Relaxed surfaces of AlZr2Ag2 (I4/mmm)

Miller indices refer to the conventional cell with roughly a = 3.2 Å, c = 19.5 Å. A slab's termination, or an adsorbate's site, needn't be the most stable one. Unless it was free, the lattice is the bulk crystal's, which may come from another functional.

A (001) slab (4 Ag, 2 Al and 4 Zr atoms), relaxed in r2SCAN:
10
Lattice="3.0416 0 0 0 3.0416 0 0 0 33.6059" pbc="T T F"
Ag 0 0 7.558
Zr 1.521 1.521 9.677
Al 0 0 11.685
Zr 1.521 1.521 13.683
Ag 0 0 15.846
Ag 1.521 1.521 17.76
Zr 0 0 19.923
Al 1.521 1.521 21.921
Zr 0 0 23.929
Ag 1.521 1.521 26.048
